Relaxed structures from a DFT study of an O vacancy near the interface of HfO2/SiO2 on Si(110)

They can include metastable forms and reference structures, such as a clean host or a free molecule. Learned potentials proposed many of the starting structures, and made any amorphous part.

A periodic cell (H8Hf68O259Si244), relaxed in HSE06:
579
Lattice="10.8885 11.549 0 -10.8885 11.549 0 -0.6497 0.8591 35.8661" pbc="T T T"
Si 2.398 5.855 0.182
Si 2.398 17.404 0.188
Si -2.87 5.998 0.301
Si 1.173 7.908 0.329
Si -4.177 7.974 0.275
Si 6.714 7.973 0.273
Si -8.344 9.86 0.258
Si 2.546 9.859 0.252
Si -2.986 10.038 0.344
Si 7.902 10.038 0.344
Si -2.868 17.545 0.304
Si 1.172 19.457 0.331
Si -4.123 15.51 0.37
Si 6.765 15.51 0.367
Si -4.388 11.93 0.531
Si 6.5 11.93 0.53
Si -2.778 13.596 0.526
Si 8.109 13.596 0.526
Si -8.3 13.686 0.48
Si 2.589 13.686 0.479
Si 1.111 3.942 0.552
Si -9.655 11.774 0.567
Si 1.236 11.773 0.566
Si 1.11 15.491 0.554
Si 3.926 5.962 2.088
Si 3.927 17.512 2.092
Si -5.584 7.907 2.194
Si 5.305 7.906 2.191
Si -7.001 9.798 2.232
Si 3.888 9.797 2.228
Si -1.551 5.98 2.288
Si -0.168 7.918 2.292
Si -1.56 9.854 2.273
Si -5.538 15.616 2.285
Si 5.351 15.616 2.284
Si -1.551 17.528 2.291
Si -0.169 19.467 2.293
Si -1.56 21.403 2.274
Si -1.449 2.098 2.428
Si -5.709 11.754 2.407
Si 5.18 11.754 2.406
Si -1.448 13.646 2.428
Si -6.957 13.726 2.387
Si 3.932 13.726 2.387
Si -0.122 0.17 2.457
Si -0.194 4.057 2.456
Si -0.12 11.718 2.456
Si -0.194 15.605 2.458
Si 2.59 5.988 4.117
Si 2.59 17.537 4.12
Si -2.883 5.997 4.218
Si -4.272 7.894 4.169
Si 1.189 7.892 4.215
Si 6.616 7.894 4.167
Si -8.322 9.795 4.204
Si -2.895 9.809 4.213
Si 2.568 9.794 4.202
Si 7.992 9.809 4.213
Si -4.249 11.734 4.246
Si 6.639 11.735 4.245
Si -4.229 15.621 4.233
Si 6.659 15.622 4.234
Si -2.883 17.546 4.219
Si 1.189 19.441 4.214
Si 1.207 4.09 4.313
Si -9.642 11.734 4.31
Si 1.247 11.734 4.31
Si -8.349 13.707 4.273
Si -2.906 13.668 4.262
Si 2.541 13.707 4.274
Si 7.983 13.669 4.263
Si 1.207 15.639 4.314
Si -1.53 5.989 6.144
Si 3.913 5.98 6.095
Si -5.61 7.892 6.102
Si 5.278 7.892 6.099
Si -6.954 9.814 6.13
Si -1.53 9.811 6.144
Si 3.934 9.814 6.129
Si -5.611 11.749 6.149
Si 5.278 11.749 6.149
Si -5.605 15.612 6.137
Si 5.284 15.613 6.138
Si -1.53 17.537 6.144
Si 3.914 17.529 6.097
Si -1.531 21.36 6.144
Si -1.523 2.13 6.181
Si -0.168 4.069 6.223
Si -0.15 7.895 6.153
Si -0.17 11.743 6.162
Si 10.718 11.743 6.162
Si -6.956 13.686 6.158
Si -1.523 13.679 6.179
Si 3.933 13.686 6.16
Si -0.168 15.617 6.223
Si -0.151 19.444 6.152
Si -2.902 5.986 8.045
Si -4.281 7.891 8.033
Si 6.608 7.892 8.028
Si -9.664 11.746 8.029
Si 1.225 11.746 8.029
Si -2.903 17.535 8.043
Si 1.208 4.053 8.141
Si 2.576 5.967 8.064
Si 1.228 7.906 8.062
Si -8.307 9.826 8.065
Si -2.916 9.81 8.062
Si 2.582 9.826 8.065
Si 7.972 9.811 8.062
Si -4.258 11.754 8.065
Si 6.631 11.755 8.065
Si -8.318 13.683 8.073
Si -2.891 13.681 8.105
Si 2.572 13.683 8.075
Si 7.998 13.682 8.107
Si -4.253 15.603 8.061
Si 1.208 15.602 8.141
Si 6.635 15.603 8.063
Si 2.576 17.516 8.066
Si 1.228 19.455 8.059
Si -1.475 6.001 9.905
Si 5.244 7.89 9.948
Si -0.193 11.732 9.866
Si -1.476 17.549 9.901
Si -0.194 23.281 9.865
Si -1.486 2.126 10.015
Si 3.913 5.935 10.027
Si -5.645 7.889 9.954
Si -0.139 7.921 9.968
Si -6.981 9.829 10.03
Si -1.538 9.819 9.97
Si 3.908 9.83 10.029
Si -5.625 11.756 9.975
Si 5.265 11.756 9.975
Si -6.998 13.689 10.019
Si -1.486 13.675 10.011
Si 3.891 13.689 10.024
Si -5.585 15.58 10
Si 5.304 15.581 10.004
Si 3.911 17.484 10.031
Si -0.14 19.47 9.962
Si -1.538 21.368 9.97
Si -0.164 4.075 10.069
Si -0.164 15.624 10.069
Si -9.769 11.735 11.748
Si 1.119 11.735 11.75
Si -2.802 6.003 11.794
Si -4.189 7.882 11.779
Si 6.7 7.885 11.771
Si -4.224 11.772 11.848
Si 6.668 11.773 11.846
Si -8.524 13.72 11.844
Si 2.364 13.721 11.85
Si -4.035 15.576 11.794
Si 6.852 15.578 11.8
Si -2.806 17.552 11.787
Si 1.242 7.87 11.876
Si -2.861 9.828 11.928
Si 8.033 9.829 11.932
Si 1.239 19.418 11.869
Si 2.542 5.942 11.981
Si -8.373 9.845 11.964
Si 2.516 9.847 11.964
Si -2.787 13.61 11.972
Si 8.101 13.612 11.977
Si 2.54 17.491 11.985
Si 1.027 4.072 12.122
Si 1.024 15.621 12.123
Si -5.518 15.654 13.517
Si 5.37 15.656 13.524
Si -5.74 11.986 13.599
Si 5.151 11.989 13.595
Si -7.053 13.896 13.587
Si 3.835 13.898 13.593
Si -5.509 8.008 13.678
Si 5.379 8.014 13.667
Si -6.795 9.923 13.737
Si 4.094 9.929 13.735
Si -0.14 11.713 13.694
Si -0.139 23.272 13.694
Si -1.609 5.997 13.797
Si 4.071 6.01 13.788
Si -0.083 7.787 13.781
Si -1.407 9.689 13.825
Si -1.617 17.545 13.789
Si 4.067 17.557 13.796
Si -0.085 19.33 13.771
Si -1.4 21.242 13.835
Si -1.677 1.904 14.108
Si -0.449 3.993 14.142
Si -1.674 13.448 14.1
Si -0.457 15.541 14.139
O -9.664 11.896 14.662
O 1.217 11.86 14.669
H -5.023 12.238 14.85
H 5.872 12.241 14.843
H -2.599 6.205 14.89
O 6.351 8.347 14.946
H -2.607 17.757 14.88
O -4.545 8.331 14.967
O -7.598 14.338 15.112
O 3.294 14.336 15.121
O 0.814 7.813 15.191
O -5.258 15.511 15.184
O 5.631 15.511 15.191
O 0.832 19.329 15.169
O 3.509 5.481 15.277
O -2.145 9.329 15.262
O 3.508 17.027 15.285
O -2.147 20.892 15.269
O -7.045 9.705 15.362
O 3.857 9.715 15.363
O -2.645 13.022 15.389
O 8.246 13.033 15.405
O 0.243 4.231 15.648
O 0.225 15.78 15.648
Si -6.781 15.587 15.829
Si 4.109 15.585 15.84
Si -3.617 9.229 15.929
Si 7.264 9.242 15.924
O -4.038 10.789 16.102
O 6.845 10.803 16.104
Si -9.64 11.534 16.223
Si 1.242 11.541 16.24
O 0.437 21.691 16.32
O 0.417 10.16 16.39
Si 0.918 20.165 16.538
Si 0.91 8.631 16.571
Si -3.269 12.132 16.617
Si 7.618 12.139 16.63
Si -7.457 9.903 16.889
Si 3.436 9.916 16.886
O -8.202 11.344 16.919
O 2.689 11.354 16.918
O -10.404 12.664 17.024
O 0.51 12.711 17.013
Si -0.13 4.497 17.186
O 2.41 8.686 17.174
Si -0.162 16.053 17.183
O 2.403 20.222 17.176
O 7.164 8.508 17.342
O -1.522 16.931 17.329
O -1.482 5.382 17.355
O -3.688 8.5 17.353
O -6.847 15.472 17.416
O 4.049 15.474 17.428
O -4.353 12.963 17.513
O 6.544 12.968 17.541
O 8.784 11.646 17.643
O -2.099 11.651 17.631
O -0.077 19.601 17.649
O -0.048 8.033 17.696
O -0.465 3.159 18.019
O 1.058 5.25 17.99
O -0.496 14.718 18.023
O 1.015 16.814 17.989
O -6.377 9.913 18.093
O 4.512 9.93 18.096
Si 0.469 1.915 18.399
Si 0.467 13.496 18.397
O -3.865 17.458 18.606
Si -2.232 5.752 18.715
O -3.821 5.884 18.654
Si -2.278 17.319 18.68
O -8.958 13.837 18.999
O 1.914 13.9 19.013
Si -4.361 13.357 19.093
Si 6.523 13.352 19.124
O -1.923 18.893 19.128
O -1.896 7.328 19.17
Hf -4.013 7.943 19.182
Hf -4.059 19.491 19.166
Si -0.423 19.559 19.2
Si -0.402 8.011 19.25
O -3.56 14.711 19.323
Hf -7.243 15.257 19.329
Hf 3.65 15.291 19.347
O 7.321 14.711 19.363
Hf -1.76 11.142 19.487
Hf 9.108 11.13 19.499
O -0.123 1.018 19.648
Si 1.245 5.543 19.594
O 4.749 7.907 19.644
Si 4.213 9.485 19.647
O -0.107 12.571 19.632
Si 1.213 17.099 19.596
O -6.09 7.921 19.678
Si -6.649 9.492 19.656
O -5.869 13.615 19.737
O 2.83 5.579 19.826
O 5.016 13.616 19.758
O 2.801 17.108 19.814
O -3.157 9.627 19.898
O 7.698 9.629 19.864
O 0.587 6.98 19.992
O -0.504 9.455 19.97
O -3.622 12.164 19.955
O 7.262 12.159 19.991
O 0.583 18.565 19.958
O -0.535 20.975 19.974
O -1.874 4.974 20.087
O -8.14 9.804 20.137
O 2.728 9.814 20.125
O -1.938 16.577 20.075
O 0.59 4.353 20.46
O 0.497 15.989 20.503
O -5.892 16.32 20.482
O 5.026 16.363 20.5
Hf -3.884 4.561 20.729
O -5.638 10.15 20.726
O 5.231 10.105 20.737
Hf -3.905 16.111 20.695
O -4.157 6.737 21.021
O -4.23 18.254 21.002
Hf -9.275 13.007 21.063
Hf 1.606 13.02 21.065
O -7.888 14.493 21.116
O 3 14.505 21.125
Hf 4.449 6.62 21.379
Hf 4.535 18.22 21.445
O 9.028 11.237 21.54
O -1.844 11.331 21.523
Hf 6.911 10.73 21.607
Hf -3.962 10.787 21.602
O -7.714 12.036 21.801
O 3.17 12.04 21.802
Hf -0.781 4.574 21.915
Hf -0.855 16.454 21.95
O 3.059 7.957 22.005
O -10.163 11.203 21.986
O 0.724 11.204 21.971
Hf -6.288 13.665 21.964
Hf 4.592 13.654 21.965
O 3.133 19.539 22.045
O -1.32 7.537 22.108
Hf -8.402 10.005 22.141
Hf 2.477 10.001 22.136
O 6.389 14.626 22.073
O -4.504 14.665 22.063
O -1.359 18.821 22.127
Hf -0.926 20.897 22.222
Hf -0.875 9.506 22.257
O -2.766 5.04 22.5
O -3.072 20.668 22.532
O -3.08 9.262 22.639
O -5.232 12.025 22.622
O 5.659 12.007 22.614
O -1.473 2.81 22.689
O 0.992 2.175 22.803
O 3.37 5.566 22.778
Hf -3.104 7.144 22.805
O 0.989 13.713 22.806
O -1.466 14.687 22.791
O 3.449 17.148 22.804
Hf -3.22 18.585 22.834
O 0.938 20.306 22.901
O 0.477 5.548 22.969
O 0.954 8.809 22.979
O 0.607 17.125 23.003
O -5.239 7.417 23.111
O 5.569 7.36 23.096
Hf 10.144 12.376 23.222
Hf -0.787 12.513 23.234
Hf 1.757 6.972 23.433
Hf 1.827 18.545 23.468
O -7.131 14.442 23.706
O 3.756 14.445 23.711
O -7.107 10.022 23.767
O 3.773 10.005 23.754
O -2.684 12.626 23.792
Hf 7.569 14.391 23.758
Hf -3.332 14.539 23.761
O -1.083 10.593 23.91
O 8.229 12.454 23.892
O -1.091 21.982 23.865
O -4.898 16.24 24.441
O 5.985 16.206 24.457
Hf -6.879 16.392 24.512
Hf 4.025 16.375 24.532
Hf -5.996 8.501 24.623
Hf 4.863 8.471 24.609
O -4.613 10.143 24.643
O 6.275 10.104 24.575
Hf -5.93 11.696 24.572
Hf 4.937 11.657 24.553
O -2.547 6.676 24.743
Hf -8.983 13.84 24.719
Hf 1.894 13.865 24.717
O -2.537 18.135 24.728
O 3.316 7.092 24.817
O -4.853 13.426 24.824
O 6.047 13.385 24.805
O 3.368 18.665 24.863
O -10.675 12.663 24.986
O 0.156 12.778 25.007
O 3.101 12.331 25.23
O 2.094 4.271 25.251
O -7.765 12.332 25.251
O 2.1 15.831 25.271
O 0.687 6.781 25.351
Hf -2.629 10.503 25.409
Hf 8.261 10.527 25.382
O 0.717 18.363 25.374
O -2.943 3.478 25.643
O -2.963 15.057 25.699
O -1.239 9.151 25.932
O -1.288 20.672 25.945
Hf -3.741 5.421 26.006
O -5.001 7.074 26.004
O -5.026 18.627 25.99
Hf -1.093 7.284 26.109
Hf -3.755 16.968 26.053
Hf -1.09 18.819 26.107
O -2.01 12.016 26.429
O 8.925 11.988 26.455
O 3.9 5.401 26.643
O -6.371 9.22 26.594
O 4.49 9.214 26.574
O -5.666 11.791 26.636
O 5.198 11.783 26.609
Hf 6.429 13.871 26.746
O 3.91 16.949 26.659
Hf 1.762 5.667 26.789
Hf -4.448 13.867 26.76
Hf 1.769 17.224 26.807
O -9.294 13.6 26.871
O 1.595 13.608 26.876
Hf -10.976 12.063 27.043
Hf -0.118 12.092 27.028
O -3.523 9.864 27.101
O 7.328 9.899 27.058
O -6.484 14.098 27.228
O 4.406 14.1 27.217
O -2.305 6.106 27.324
O -2.318 17.679 27.343
O -9.152 10.822 27.369
O 1.709 10.838 27.353
Hf -7.645 12.347 27.409
Hf 3.225 12.347 27.392
O -4.665 15.795 27.445
O 6.243 15.794 27.416
Hf -6.418 7.331 27.451
Hf 4.448 7.331 27.451
O 0.144 4.684 27.565
O 2.432 7.536 27.595
O 0.148 16.242 27.572
O 2.454 19.081 27.619
Hf -5.182 10.213 27.923
Hf 5.681 10.212 27.902
O -0.149 7.432 27.98
O -0.135 18.972 27.978
Hf 1.105 9.04 28.264
Hf 1.127 20.576 28.278
Hf -6.498 15.727 28.437
Hf 4.406 15.736 28.427
O -0.425 1.758 28.47
O 2.453 4.556 28.465
O -0.511 10.469 28.466
O -4.063 13.083 28.508
O 6.832 13.086 28.482
O -0.444 13.329 28.455
O 2.463 16.097 28.475
O -0.489 21.997 28.477
Hf 1.031 3.047 28.688
Hf 1.034 14.599 28.693
O -5.558 8.506 28.935
O 5.326 8.502 28.921
Hf -1.122 5.671 28.983
O -6.619 11.43 29.018
O 4.258 11.43 28.998
Hf -1.118 17.226 28.991
O -5.993 17.612 29.024
O 4.922 17.61 29.025
O -8.267 13.384 29.262
O 2.611 13.374 29.261
O -2.635 4.616 29.729
O -2.835 11.256 29.739
O 8.068 11.262 29.711
O -2.63 16.165 29.732
Si -1.348 10.646 29.854
Si -1.341 22.192 29.853
Si -3.582 12.672 29.982
Si 7.312 12.67 29.957
O 0.188 4.33 30.131
O 1.745 8.959 30.064
O 0.193 15.887 30.136
O 1.754 20.504 30.082
O -6.214 14.839 30.331
O 4.675 14.834 30.323
O -1.564 9.172 30.379
O -1.581 20.726 30.39
Hf -5.517 7.229 30.629
Hf 5.362 7.231 30.624
Hf -6.796 12.685 30.589
Hf 4.09 12.681 30.576
O -2.567 13.733 30.622
O 8.319 13.732 30.608
O -1.164 6.728 30.655
O -1.165 18.284 30.66
O -0.434 11.512 30.858
O -4.874 12.447 30.914
O 6.016 12.436 30.881
O -0.431 23.057 30.862
O -3.654 7.608 30.998
O -3.662 19.152 30.996
Si -2.721 3.728 31.065
Si -2.719 15.281 31.07
Si -2.089 7.911 31.212
Si -2.099 19.461 31.218
O -6.889 8.387 31.388
O 3.988 8.391 31.371
Si 2.396 8.488 31.486
Si 2.408 20.032 31.501
O 0.44 2.318 31.663
Si 0.05 3.896 31.705
O 0.437 13.87 31.657
Si 0.052 15.449 31.708
Si -5.693 15.597 31.722
Si 5.194 15.591 31.717
O -6.033 17.148 31.698
O 4.857 17.142 31.695
O 1.788 7.049 31.911
O -4.098 15.442 31.882
O 6.789 15.432 31.879
O 1.799 18.591 31.919
O -1.503 4.064 32.102
O -7.599 11.782 32.133
O 3.294 11.781 32.124
Si -11.097 12.449 32.138
Si -0.21 12.452 32.135
O -1.501 15.619 32.107
O 1.095 4.67 32.658
O 1.999 9.518 32.651
O 1.097 16.215 32.666
O 2.007 21.06 32.667
O -1.917 8.313 32.77
O -6.461 14.674 32.834
O 4.426 14.671 32.831
O -1.93 19.856 32.777
O -1.598 12.652 32.935
O 9.29 12.653 32.934
Si -8.603 11.024 33.146
Si 2.286 11.027 33.137
O -10.025 11.778 33.123
O 0.867 11.786 33.118
Si 1.284 6.203 33.179
Si 1.288 17.749 33.186
O -0.182 6.624 33.677
O -0.179 18.176 33.676
Si -1.314 7.674 34.099
Si -1.314 19.22 34.102
O 2.268 6.416 34.472
Si -1.922 12.698 34.509
Si 8.967 12.699 34.509
Si -6.529 14.621 34.461
Si 4.36 14.62 34.458
O 2.269 17.962 34.48
O -8.14 10.932 34.709
O 2.748 10.928 34.7
O -2.465 6.882 34.906
H -5.726 8.8 34.949
H 5.166 8.797 34.946
O -2.711 11.333 34.906
O 8.178 11.334 34.906
O -2.737 14.038 34.932
O 8.151 14.039 34.932
O -8.07 14.627 34.944
O 2.819 14.627 34.944
O -2.459 18.422 34.913
O -0.634 8.828 35.007
O -5.848 13.253 35.013
O 5.04 13.252 35.011
O -5.767 15.967 34.969
O 5.122 15.966 34.966
O -0.634 20.376 35.008
O -0.507 1.251 35.24
O -0.507 12.798 35.24
H -0.484 4.624 35.282
H -0.484 16.176 35.283
